Relaxed structures: I4/mmm Bi2O2Se(101) on P63mc ZnS(10-10) [4H polytype]

2 cells of Bi2O2Se(101) on 1 of ZnS(10-10), with [010] along [1-210]; the film is strained by −2.3% and −3.1% in the plane and +2.6% along its normal. The learned potential PET-MAD placed the film on the substrate, for up to three pairs of terminations. DFT then relaxed up to 6 Å on each side of the interface, with the rest of the substrate held and the rest of the film rigid, and the same atoms of each slab alone.

The strained slab of I4/mmm Bi2O2Se(101) alone (24 Bi, 24 O and 12 Se atoms), relaxed in r2SCAN+rVV10:
60
Lattice="3.7959 0 0 0 12.425 0 0 0 34.56" pbc="T T F"
Bi 1.907 1.291 6.675
Bi 0.009 7.504 6.675
O 0.009 0.027 6.852
O 1.908 6.239 6.852
Se 0.009 3.189 7.774
Se 1.907 9.402 7.774
O 1.907 0.473 8.679
O 0.009 6.685 8.678
Bi 1.907 5.465 8.887
Bi 0.009 11.678 8.887
Bi 1.908 2.175 10.39
Bi 0.01 8.388 10.39
O 0.009 0.886 10.646
O 1.907 7.099 10.646
Se 0.009 4.275 11.61
Se 1.907 10.488 11.61
O 1.907 1.465 12.511
O 0.009 7.678 12.511
Bi 0.009 0.24 12.871
Bi 1.907 6.453 12.871
Bi 1.907 3.214 14.084
Bi 0.009 9.426 14.084
O 0.009 1.984 14.444
O 1.907 8.196 14.444
Se 0.009 5.395 15.375
Se 1.907 11.607 15.375
O 1.907 2.605 16.308
O 0.009 8.817 16.308
Bi 0.009 1.38 16.668
Bi 1.907 7.592 16.668
Bi 1.907 4.353 17.881
Bi 0.009 10.566 17.881
O 0.009 3.123 18.241
O 1.907 9.336 18.241
Se 1.907 0.322 19.172
Se 0.009 6.534 19.172
O 1.907 3.744 20.105
O 0.009 9.957 20.105
Bi 0.009 2.519 20.465
Bi 1.907 8.732 20.465
Bi 1.907 5.493 21.678
Bi 0.009 11.705 21.678
O 0.009 4.263 22.038
O 1.907 10.476 22.038
Se 1.907 1.462 22.969
Se 0.009 7.674 22.969
O 1.908 4.854 23.898
O 0.01 11.066 23.898
Bi 0.012 3.566 24.177
Bi 1.909 9.778 24.177
Bi 0.008 0.3 25.653
Bi 1.906 6.513 25.653
O 0.009 5.265 25.864
O 1.907 11.478 25.864
Se 1.91 2.525 26.751
Se 0.013 8.737 26.751
O 1.907 5.715 27.699
O 0.009 11.927 27.699
Bi 0.004 4.456 27.867
Bi 1.901 10.668 27.867
